Relaxed structures: P63mc ZnO(11-20) on I41/amd TiO2(112)

1 cell of ZnO(11-20) on 1 of TiO2(112), with [1-100] along [1-10]; the film is strained by +5.0% and −4.4% in the plane and +0.2% along its normal. The learned potential PET-MAD placed the film on the substrate, for up to three pairs of terminations. DFT then relaxed up to 6 Å on each side of the interface, with the rest of the substrate held and the rest of the film rigid, and the same atoms of each slab alone.

The interface (60 O, 16 Ti and 28 Zn atoms), relaxed in r2SCAN+rVV10:
104
Lattice="5.3533 0 0 0 5.4594 0 0 0 53.76" pbc="T T F"
O 5.276 2.22 6.884
O 4.09 4.95 6.886
Ti 4.228 1.005 7.871
Ti 5.136 3.733 7.871
O 0.067 0.151 8.865
O 3.947 2.88 8.866
O 2.679 0.786 9.126
O 1.334 3.515 9.128
Ti 2.595 2.453 10.153
Ti 1.419 5.182 10.15
O 1.326 1.464 11.119
O 2.688 4.193 11.12
O 3.99 2.121 11.504
O 0.023 4.851 11.502
Ti 0 1.102 12.465
Ti 4.015 3.832 12.465
O 4.015 0.102 13.438
O 0 2.831 13.438
O 1.338 0.79 13.825
O 2.677 3.52 13.825
Ti 1.338 2.519 14.798
Ti 2.677 5.249 14.798
O 2.677 1.519 15.771
O 1.338 4.249 15.771
O 0 2.208 16.158
O 4.015 4.937 16.158
Ti 4.015 1.207 17.131
Ti 0 3.937 17.131
O 0 0.207 18.104
O 4.015 2.937 18.104
O 2.677 0.895 18.491
O 1.338 3.625 18.491
Ti 2.677 2.625 19.464
Ti 1.338 5.354 19.464
O 1.323 1.631 20.418
O 2.691 4.361 20.419
O 4.005 2.305 20.834
O 0.009 5.034 20.835
Ti 0.012 1.299 21.795
Ti 4.002 4.029 21.796
O 4.115 0.266 22.851
O 5.251 2.995 22.852
O 1.368 1.054 23.088
O 2.644 3.783 23.088
Ti 2.679 0.114 24.103
Ti 1.334 2.844 24.103
O 2.78 1.837 24.884
O 1.232 4.567 24.883
O 0.299 2.253 25.79
O 3.713 4.982 25.791
Zn 0.145 0.304 25.954
Zn 3.867 3.034 25.954
Zn 2.871 0.354 27.455
Zn 1.141 3.084 27.455
O 2.957 2.334 27.572
O 1.055 5.064 27.572
O 0.266 2.368 29.088
O 3.745 5.097 29.088
Zn 0.214 0.391 29.151
Zn 3.797 3.121 29.151
Zn 2.908 0.379 30.719
O 2.925 2.359 30.739
Zn 1.102 3.109 30.718
O 1.085 5.089 30.74
Zn 0.235 0.384 32.339
O 0.249 2.372 32.339
Zn 3.771 3.113 32.339
O 3.762 5.102 32.34
Zn 2.911 0.384 33.958
O 2.925 2.372 33.958
Zn 1.095 3.113 33.958
O 1.086 5.102 33.958
Zn 0.235 0.384 35.576
O 0.249 2.372 35.576
Zn 3.771 3.113 35.576
O 3.762 5.102 35.577
Zn 2.911 0.384 37.195
O 2.925 2.372 37.195
Zn 1.095 3.113 37.195
O 1.086 5.102 37.196
Zn 0.235 0.384 38.814
O 0.249 2.372 38.814
Zn 3.771 3.113 38.814
O 3.762 5.102 38.814
Zn 2.911 0.384 40.432
O 2.925 2.372 40.432
Zn 1.095 3.113 40.432
O 1.086 5.102 40.433
Zn 0.235 0.384 42.051
O 0.249 2.372 42.051
Zn 3.771 3.113 42.051
O 3.762 5.102 42.051
Zn 2.893 0.398 43.642
Zn 1.116 3.128 43.642
O 2.942 2.381 43.674
O 1.067 5.111 43.675
Zn 0.182 0.392 45.318
O 0.28 2.373 45.279
Zn 3.826 3.122 45.319
O 3.728 5.103 45.28
Zn 2.675 0.557 46.653
Zn 1.335 3.287 46.65
O 2.953 2.373 46.884
O 1.056 5.103 46.885

The strained slab of P63mc ZnO(11-20) alone (28 O and 28 Zn atoms), relaxed in r2SCAN+rVV10:
56
Lattice="5.3533 0 0 0 5.4594 0 0 0 34.56" pbc="T T F"
O 0.276 2.346 6.784
O 3.731 5.074 6.785
Zn 5.35 0.53 7.018
Zn 4.01 3.259 7.019
Zn 1.15 3.095 8.35
Zn 2.857 0.364 8.351
O 2.957 2.345 8.392
O 1.05 5.075 8.39
Zn 0.214 0.37 10.028
O 0.266 2.354 9.995
Zn 3.793 3.1 10.028
O 3.742 5.084 9.995
Zn 2.907 0.36 11.616
O 2.927 2.344 11.621
Zn 1.1 3.09 11.616
O 1.081 5.074 11.62
Zn 0.234 0.361 13.23
O 0.248 2.349 13.23
Zn 3.77 3.09 13.23
O 3.761 5.079 13.231
Zn 2.91 0.361 14.849
O 2.925 2.349 14.849
Zn 1.094 3.09 14.849
O 1.085 5.079 14.849
Zn 0.234 0.361 16.467
O 0.248 2.349 16.467
Zn 3.77 3.09 16.468
O 3.761 5.079 16.468
Zn 2.91 0.361 18.086
O 2.925 2.349 18.086
Zn 1.094 3.09 18.086
O 1.085 5.079 18.086
Zn 0.234 0.361 19.705
O 0.248 2.349 19.704
Zn 3.77 3.09 19.705
O 3.761 5.079 19.705
Zn 2.91 0.361 21.323
O 2.925 2.349 21.323
Zn 1.094 3.09 21.323
O 1.085 5.079 21.324
Zn 0.234 0.361 22.942
O 0.248 2.349 22.942
Zn 3.77 3.09 22.942
O 3.761 5.079 22.942
Zn 2.892 0.375 24.532
Zn 1.115 3.105 24.533
O 2.941 2.358 24.565
O 1.066 5.088 24.566
Zn 0.181 0.369 26.209
O 0.279 2.35 26.17
Zn 3.825 3.099 26.21
O 3.727 5.08 26.171
Zn 2.674 0.535 27.544
Zn 1.334 3.264 27.541
O 2.952 2.35 27.776
O 1.055 5.08 27.776
